Relaxed surfaces of ScTeIr (F-43m)

Miller indices refer to the conventional cell with roughly a = 6.3 Å. A slab's termination, or an adsorbate's site, needn't be the most stable one. Unless it was free, the lattice is the bulk crystal's, which may come from another functional.

A (110) slab (7 Ir, 7 Sc and 7 Te atoms), relaxed in r2SCAN:
21
Lattice="4.4561 0 0 0 6.3019 0 0 0 28.2683" pbc="T T F"
Te 0 3.248 7.277
Sc 0 0.082 7.558
Ir 2.228 1.566 7.699
Sc 2.228 3.126 9.649
Ir 0 4.768 9.71
Te 2.228 6.248 9.703
Ir 2.228 1.544 11.913
Te 0 3.123 11.899
Sc 0 6.281 11.914
Sc 2.228 3.118 14.134
Ir 0 4.693 14.134
Te 2.228 6.266 14.134
Ir 2.228 1.544 16.355
Te 0 3.123 16.369
Sc 0 6.281 16.354
Sc 2.228 3.126 18.619
Ir 0 4.768 18.558
Te 2.228 6.248 18.566
Ir 2.228 1.566 20.57
Sc 0 0.082 20.71
Te 0 3.248 20.991

A (111) slab (4 Ir, 4 Sc and 4 Te atoms), relaxed in r2SCAN with the first 6 atoms held:
12
Lattice="4.4561 0 0 -2.228 3.8591 0 0 0 27.6343" pbc="T T F"
Te 2.228 1.286 11.088
Ir 0 0 11.998
Sc 0 2.573 12.908
Te 0 0 14.727
Ir 0 2.573 15.636
Sc 2.228 1.286 16.546
Te 0 2.573 7.541
Ir 2.228 1.286 8.423
Sc 0 0 9.242
Te 0 2.573 18.379
Ir 2.228 1.286 19.229
Sc 0 0 20.122

A (331) slab (10 Ir, 10 Sc and 10 Te atoms), relaxed in r2SCAN with the first 12 atoms held:
30
Lattice="4.4561 0 0 2.228 9.7118 0 0 0 28.6346" pbc="T T F"
Te 4.456 4.089 11.787
Ir 2.228 2.556 12.149
Sc 4.456 1.022 12.51
Te 2.228 7.667 13.233
Ir 4.456 6.134 13.594
Sc 2.228 4.6 13.956
Te 2.228 1.533 14.679
Ir 0 0 15.04
Sc 4.456 8.178 15.402
Te 4.456 5.111 16.124
Ir 2.228 3.578 16.486
Sc 4.456 2.045 16.847
Te 4.456 2.981 7.396
Ir 2.228 1.571 8.059
Sc 4.456 0.031 8.249
Te 2.228 6.684 8.788
Ir 4.456 5.114 9.36
Sc 2.228 3.628 9.589
Te 2.228 0.491 10.392
Ir 2.228 8.731 10.707
Sc 4.456 7.121 11.011
Te 2.228 8.677 17.588
Ir 4.456 7.211 17.91
Sc 2.228 5.633 18.303
Te 2.228 2.498 18.995
Ir 4.456 1.03 19.327
Sc 4.456 9.195 19.773
Ir 2.228 4.544 20.564
Te 4.456 6.251 20.609
Sc 4.456 3.147 20.972

A (100) slab (10 Ir, 10 Sc and 10 Te atoms), relaxed in r2SCAN:
30
Lattice="6.3019 0 0 0 6.3019 0 0 0 30.6546" pbc="T T F"
Ir 1.575 4.726 7.926
Te 3.27 0.119 8.924
Te 6.183 3.032 8.924
Sc 3.095 3.207 9.112
Sc 0.056 6.246 9.112
Ir 1.575 1.575 10.652
Ir 4.726 4.726 10.652
Te 6.298 0.003 12.198
Te 3.154 3.147 12.198
Sc 0.003 3.154 12.151
Sc 3.148 6.299 12.151
Ir 4.726 1.575 13.754
Ir 1.575 4.726 13.752
Sc 0.001 0 15.327
Te 3.151 0 15.327
Te 0 3.151 15.327
Sc 3.15 3.151 15.327
Ir 1.575 1.575 16.902
Ir 4.726 4.726 16.9
Sc 3.148 0.003 18.504
Sc 0.003 3.148 18.504
Te 3.154 3.154 18.457
Te 6.298 6.298 18.457
Ir 4.726 1.575 20.003
Ir 1.575 4.726 20.003
Sc 0.056 0.056 21.542
Sc 3.095 3.095 21.542
Te 6.183 3.27 21.73
Te 3.27 6.183 21.73
Ir 1.575 1.575 22.729
